Relaxed surfaces of BaRu2B2 (I4/mmm)

Miller indices refer to the conventional cell with roughly a = 4.0 Å, c = 11.3 Å. A slab's termination, or an adsorbate's site, needn't be the most stable one. Unless it was free, the lattice is the bulk crystal's, which may come from another functional.

A (001) slab (12 B, 6 Ba and 12 Ru atoms), relaxed in r2SCAN:
30
Lattice="5.712 0 0 0 5.712 0 0 0 32.4244" pbc="T T F"
Ba 0 0 8.247
B 2.856 0 10.125
B 0 2.856 10.125
Ru 1.429 1.429 10.676
Ru 4.283 1.429 10.676
Ru 1.429 4.283 10.676
Ru 4.283 4.283 10.676
B 2.856 2.856 11.199
B 0 0 11.295
Ba 2.856 0 13.434
Ba 0 2.856 13.434
B 0 0 15.655
B 2.856 2.856 15.653
Ru 1.428 1.428 16.212
Ru 4.284 1.428 16.212
Ru 1.428 4.284 16.212
Ru 4.284 4.284 16.212
B 2.856 0 16.771
B 0 2.856 16.769
Ba 0 0 18.991
Ba 2.856 2.856 18.99
B 0 2.856 21.129
B 2.856 0 21.225
Ru 1.429 1.427 21.749
Ru 4.283 1.427 21.749
Ru 1.429 4.285 21.749
Ru 4.283 4.285 21.749
B 0 0 22.299
B 2.856 2.856 22.3
Ba 0 2.856 24.177

A (101) slab (8 B, 4 Ba and 8 Ru atoms), relaxed in r2SCAN:
20
Lattice="4.039 0 0 -2.0195 5.898 0 0 0 29.4624" pbc="T T F"
B 2.019 1.454 8.047
Ru 0 1.93 8.242
Ba 2.019 4.681 8.662
Ru 2.019 1.194 10.054
B 0 1.745 10.227
B 0 5.824 11.719
Ru 0 0.496 11.895
Ba 2.019 3.15 12.75
Ru 0 5.725 13.791
B 0 0.372 13.976
B 0 4.509 15.486
Ru 2.019 5.054 15.671
Ba 2.019 1.731 16.712
Ru 0 4.385 17.567
B 2.019 4.955 17.744
B 0 3.136 19.235
Ru 2.019 3.687 19.408
Ba 2.019 0.2 20.801
Ru 0 2.951 21.22
B 2.019 3.427 21.416

A (112) slab (12 B, 6 Ba and 12 Ru atoms), relaxed in r2SCAN:
30
Lattice="5.712 0 0 0 6.2341 0 0 0 30.523" pbc="T T F"
B 0 2.831 8.367
Ba 2.856 4.949 8.459
Ru 1.461 1.699 8.979
Ru 4.251 1.699 8.979
B 0 0.601 9.924
B 2.856 1.668 10.534
Ba 0 3.636 11.369
Ru 1.429 0.487 11.484
Ru 4.283 0.487 11.484
B 2.856 5.565 12.463
B 0 0.334 13.007
Ba 2.856 2.306 13.961
Ru 1.427 5.41 13.994
Ru 4.285 5.41 13.994
B 0 4.267 15.007
B 2.856 5.277 15.517
Ru 1.429 4.134 16.529
Ru 4.283 4.134 16.529
Ba 0 1.004 16.562
B 2.856 2.976 17.516
B 0 3.979 18.06
Ru 1.427 2.822 19.039
Ru 4.285 2.822 19.039
Ba 2.856 5.908 19.154
B 0 1.641 19.99
B 2.856 2.708 20.599
Ru 1.395 1.61 21.544
Ru 4.317 1.61 21.544
Ba 0 4.594 22.064
B 2.856 0.478 22.157

A (105) slab (24 B, 12 Ba and 24 Ru atoms), relaxed in r2SCAN:
60
Lattice="8.078 0 0 -2.0195 11.5181 0 0 0 27.4592" pbc="T T F"
Ba 0.007 0.719 7.904
Ru 2.017 4.928 8.756
Ru 6.061 4.924 8.764
B 2.031 2.925 9.036
B 6.048 2.923 9.037
B 0.004 5.181 9.219
B 4.035 5.134 9.299
Ru 0.001 3.135 9.523
Ru 4.039 3.115 9.534
Ba 2.018 7.947 9.796
Ba 6.057 7.825 9.855
Ru 2.016 1.304 10.373
Ru 6.063 1.301 10.371
B 0.008 10.762 10.689
B 4.031 10.759 10.689
B 0 1.551 10.921
B 4.04 1.554 10.9
Ru 2.02 11.021 11.225
Ru 6.059 10.988 11.176
Ba 2.026 4.432 11.875
Ba 6.05 4.386 11.9
Ru 0.002 9.213 12.116
Ru 4.037 9.212 12.117
B 2.02 9.522 12.643
B 6.058 9.498 12.612
B 0.004 7.206 12.713
B 4.035 7.201 12.709
Ru 2.02 7.511 13.191
Ru 6.058 7.496 13.177
Ba 2.025 0.915 13.723
Ba 6.053 0.876 13.736
Ru 0 5.813 14.282
Ru 4.039 5.798 14.268
B 6.054 6.104 14.746
B 0 3.811 14.847
B 4.038 3.787 14.816
B 2.024 6.108 14.75
Ru 2.021 4.098 15.342
Ru 6.056 4.096 15.343
Ba 0.009 8.924 15.559
Ba 4.033 8.877 15.584
Ru 4.039 2.288 16.234
Ru 0 2.321 16.284
B 0 0.24 16.538
B 4.038 0.237 16.559
B 6.05 2.548 16.77
B 2.027 2.551 16.77
Ru 2.015 0.491 17.088
Ru 6.062 0.487 17.086
Ba 0.001 5.485 17.604
Ba 4.04 5.363 17.663
Ru 2.02 10.194 17.925
Ru 6.058 10.175 17.936
B 6.055 8.129 18.241
B 2.024 8.175 18.16
B 0.01 10.387 18.422
B 4.028 10.384 18.424
Ru -0.002 8.385 18.696
Ru 4.041 8.381 18.703
Ba -0.007 1.073 19.555

A (215) slab (16 B, 8 Ba and 16 Ru atoms), relaxed in r2SCAN:
40
Lattice="8.4553 0 0 -3.6318 7.6355 0 0 0 27.0002" pbc="T T F"
Ru 5.016 5.291 8.306
Ba -0.415 3.038 8.425
B -1.7 6.103 8.512
Ru 1.279 0.236 9.058
B 4.298 6.929 9.28
B 4.112 3.861 9.438
Ba 4.691 0.175 9.656
Ru 2.383 2.802 9.758
Ru 3.224 5.461 10.379
B 1.482 4.389 10.709
B 1.239 1.346 10.804
Ru 7.817 0.427 11.054
Ba -1.997 5.511 11.48
Ru 0.365 2.979 11.759
B 6.987 2.018 12.078
B 3.105 6.602 12.104
Ru 1.309 5.586 12.441
Ba 3.653 2.967 12.709
Ru 5.897 0.552 13.128
B 0.273 4.11 13.512
B 0.465 7.174 13.488
Ru 6.927 3.097 13.872
Ba 0.716 0.682 14.291
Ru -0.571 5.699 14.559
B 5.838 1.631 14.922
B 6.088 4.683 14.896
Ru 4.004 0.671 15.241
Ba 2.735 5.774 15.52
Ru 5.007 3.222 15.946
B 3.131 2.303 16.197
B -0.744 6.896 16.291
Ru -2.486 5.824 16.621
Ru 1.986 0.847 17.242
Ba -0.321 3.474 17.344
B -3.375 7.424 17.562
B 4.895 4.356 17.72
Ru 3.09 3.413 17.942
B 2.438 5.182 18.488
Ba 4.784 0.611 18.575
Ru 4.177 5.994 18.695

A (103) slab (12 B, 6 Ba and 12 Ru atoms), relaxed in r2SCAN:
30
Lattice="4.039 0 0 -2.0195 8.2105 0 0 0 30.793" pbc="T T F"
Ru 2.019 1.952 8.167
Ba 2.019 5.285 8.531
B 0 2.294 8.605
B 2.019 0.043 8.844
Ru 0 0.356 9.308
Ru 0 6.955 10.519
B 2.019 7.387 10.997
Ba 2.019 2.237 11.29
B 0 5.157 11.582
Ru 2.019 5.571 11.989
Ru 0 4.137 13.4
B 2.019 4.519 13.808
Ba 0 7.477 13.976
B 0 2.263 14.312
Ru 2.019 2.641 14.733
Ru 0 1.129 16.06
B 2.019 1.506 16.481
Ba 0 4.503 16.817
B 2.019 7.46 16.985
Ru 0 7.843 17.393
Ru 2.019 6.409 18.804
B 0 6.823 19.211
Ba 0 1.533 19.503
B 2.019 4.593 19.796
Ru 0 5.025 20.274
Ru 2.019 3.413 21.485
B 0 3.726 21.949
B 2.019 1.476 22.188
Ba 2.019 6.695 22.262
Ru 0 1.817 22.626

A (316) slab (20 B, 10 Ba and 20 Ru atoms), relaxed in r2SCAN:
50
Lattice="8.4553 0 0 -0.7377 10.1771 0 0 0 25.6737" pbc="T T F"
Ba 2.431 5.172 7.998
Ru 4.078 2.492 8.248
Ru -0.541 7.52 8.203
B 2.373 1.491 8.441
B 1.216 8.293 8.468
Ba 7.595 2.423 9.05
B 7.045 5.932 9.139
Ru 0.559 10.015 9.154
Ru 5.311 4.895 9.285
B 7.14 8.995 9.34
Ba 3.914 9.731 9.71
B 4.149 3.273 10.057
Ru 2.288 2.258 10.312
Ru 6.152 7.388 10.289
B 4.392 6.304 10.448
B 1.19 0.682 11.09
Ru 7.077 9.889 11.227
Ru 3.261 4.748 11.263
Ba 0.944 7.257 11.31
B 1.432 3.739 11.47
B 6.045 8.27 12.135
Ru 0.312 2.157 12.301
Ba 6.49 4.717 12.378
Ru 4.239 7.201 12.353
B 6.955 1.136 12.489
B 3.203 5.588 13.185
Ba 3.668 2.007 13.296
Ru 5.181 9.7 13.32
Ru 1.391 4.567 13.373
B 3.375 8.63 13.538
B 0.27 2.985 14.204
Ru 6.897 1.975 14.411
Ru 2.343 7.012 14.446
Ba 0.02 9.644 14.364
B 0.512 6.042 14.584
B 5.766 0.42 15.225
Ru 7.87 4.466 15.362
Ru 3.268 9.513 15.384
B 6.008 3.451 15.616
Ba 5.506 7.17 15.964
B 2.28 7.906 16.334
Ru 4.846 1.829 16.389
B 3.113 0.792 16.535
Ru 0.406 6.886 16.519
Ba 2.562 4.301 16.624
B 7.785 5.233 17.233
B -0.251 8.608 17.206
Ru 6.079 4.232 17.426
Ru 1.506 9.381 17.47
Ba 7.727 1.552 17.676

A (213) slab (14 B, 7 Ba and 14 Ru atoms), relaxed in r2SCAN:
35
Lattice="6.2341 0 0 1.3084 8.9362 0 0 0 26.3476" pbc="T T F"
Ru 1.715 0.753 8.123
Ba 5.083 2.26 8.075
B 2.919 4.93 8.585
B 1.941 8.094 8.609
Ru 1.73 3.424 8.809
Ba 4.983 7.403 9.409
Ru 1.779 6.216 9.516
B 1.712 1.605 9.899
B 6.817 4.499 10.079
Ru 1.839 8.886 10.465
Ru 0.455 2.694 11.175
B 1.668 7.077 11.447
Ba 3.608 4.051 11.541
B 5.54 1.04 11.725
Ru 6.737 5.422 11.957
Ru 6.686 8.137 12.758
B 6.608 3.612 13.032
Ba 2.309 0.575 13.174
B 5.553 6.474 13.315
Ru 5.475 1.948 13.59
Ru 5.423 4.664 14.39
B 5.312 0.11 14.623
Ba 2.318 6.035 14.807
B 4.259 3.008 14.901
Ru 5.471 7.391 15.173
Ru 4.087 1.199 15.883
B 5.344 5.586 16.269
B 4.214 8.481 16.449
Ru 4.147 3.869 16.831
Ba 0.943 2.682 16.939
Ru 4.196 6.662 17.539
B 3.986 1.991 17.739
B 3.007 5.155 17.763
Ru 2.903 0.396 18.225
Ba 7.078 7.825 18.273

A (102) slab (14 B, 7 Ba and 14 Ru atoms), relaxed in r2SCAN:
35
Lattice="4.039 0 0 0 13.7144 0 0 0 26.2464" pbc="T T F"
B 0 6.034 8.099
Ba 2.019 3.319 8.215
Ru 2.019 6.445 8.402
Ru 2.019 0.231 8.486
B 0 0.615 8.88
B 2.019 12.14 9.414
Ba 0 9.102 9.453
Ru 0 12.527 9.824
Ru 0 5.334 10.004
B 2.019 5.843 10.302
Ru 2.019 11.137 11.268
B 0 3.739 11.353
Ba 2.019 0.936 11.585
Ru 2.019 4.259 11.654
B 0 11.63 11.674
B 2.019 9.507 12.584
Ru 0 9.989 12.908
Ba 0 6.577 13.123
Ru 0 3.166 13.339
B 2.019 3.648 13.663
B 0 1.524 14.572
Ru 2.019 8.895 14.592
Ba 2.019 12.218 14.661
B 0 9.415 14.894
Ru 2.019 2.017 14.978
B 2.019 7.311 15.944
Ru 0 7.821 16.242
Ru 0 0.627 16.423
B 2.019 1.015 16.833
Ba 0 4.052 16.793
B 0 12.54 17.367
Ru 2.019 6.71 17.844
Ru 2.019 12.923 17.76
Ba 2.019 9.835 18.031
B 0 7.121 18.147

A (307) slab (20 B, 10 Ba and 20 Ru atoms), relaxed in r2SCAN:
50
Lattice="4.039 0 0 -2.0195 21.8222 0 0 0 25.5437" pbc="T T F"
Ru 2.019 2.338 8.148
Ba 2.019 5.55 8.12
B 0 8.348 8.187
Ru 2.019 8.736 8.541
B 0 2.702 8.565
B 2.019 0.481 8.97
Ba 2.019 19.223 9.105
Ru 2.019 15.966 9.212
Ru 0 0.838 9.4
B 0 16.361 9.61
Ba 0 11.273 9.926
Ru 0 7.437 9.996
B 2.019 14.167 10.144
B 2.019 7.919 10.348
Ru 0 14.546 10.551
Ru 0 21.206 10.784
B 0 5.71 11.172
B 2.019 21.705 11.213
Ba 2.019 2.87 11.271
Ru 2.019 6.203 11.524
Ru 2.019 13.138 11.986
B 0 19.564 12.073
Ba 2.019 16.575 12.345
B 0 13.615 12.406
Ru 2.019 20.043 12.423
Ru 0 4.989 13.12
B 2.019 11.417 13.138
Ba 0 8.457 13.199
B 2.019 5.469 13.471
Ru 0 11.894 13.557
Ru 0 18.83 14.02
Ba 2.019 0.34 14.273
B 0 3.327 14.331
B 2.019 19.322 14.371
Ru 2.019 3.826 14.76
Ru 2.019 10.487 14.993
B 0 17.114 15.195
B 0 10.866 15.4
Ru 2.019 17.595 15.548
Ba 2.019 13.759 15.617
B 2.019 8.671 15.934
Ru 0 2.372 16.144
Ru 0 9.066 16.332
Ba 0 5.809 16.439
B 2.019 2.729 16.574
B 0 0.508 16.979
Ru 0 16.296 17.003
Ru 2.019 0.873 17.396
B 2.019 16.685 17.357
Ba 0 19.483 17.423

A (314) slab (18 B, 9 Ba and 18 Ru atoms), relaxed in r2SCAN:
45
Lattice="6.2341 0 0 2.6168 12.5015 0 0 0 26.2394" pbc="T T F"
Ru 1.757 0.303 8.134
Ba 5.059 1.817 8.306
B 3.313 11.169 8.416
Ru 1.737 2.88 9.146
B 2.962 4.358 9.149
Ru 3.08 9.218 9.205
Ba 6.38 10.423 9.319
B 1.984 7.493 9.543
B 1.701 0.942 9.995
Ru 1.813 5.548 10.205
Ba 5.007 6.68 10.27
Ru 3.109 11.767 10.346
B 6.817 3.793 10.543
B 2.981 9.832 11.102
Ru 0.465 1.875 11.405
Ru 1.851 8.085 11.467
B 5.516 0.172 11.741
Ba 3.553 3.212 12.066
B 1.694 6.161 12.229
Ru 6.722 4.499 12.511
Ru 7.991 10.71 12.541
B 6.864 8.976 12.89
Ba 4.926 12.018 13.12
B 6.605 2.559 13.349
Ru 5.478 0.825 13.698
Ru 6.747 7.036 13.728
B 5.54 5.374 14.01
Ba 3.681 8.323 14.174
B 7.953 11.363 14.498
Ru 5.384 3.449 14.772
Ru 6.77 9.66 14.834
B 4.254 1.703 15.138
B 6.651 7.742 15.696
Ru 6.743 12.27 15.894
Ba 2.228 4.855 15.97
Ru 5.422 5.987 16.035
B 5.534 10.593 16.245
B 5.251 4.042 16.696
Ba 0.855 1.112 16.92
Ru 4.155 2.316 17.034
B 4.272 7.177 17.091
Ru 5.498 8.655 17.093
B 3.921 0.366 17.824
Ba 2.176 9.718 17.933
Ru 5.478 11.232 18.105
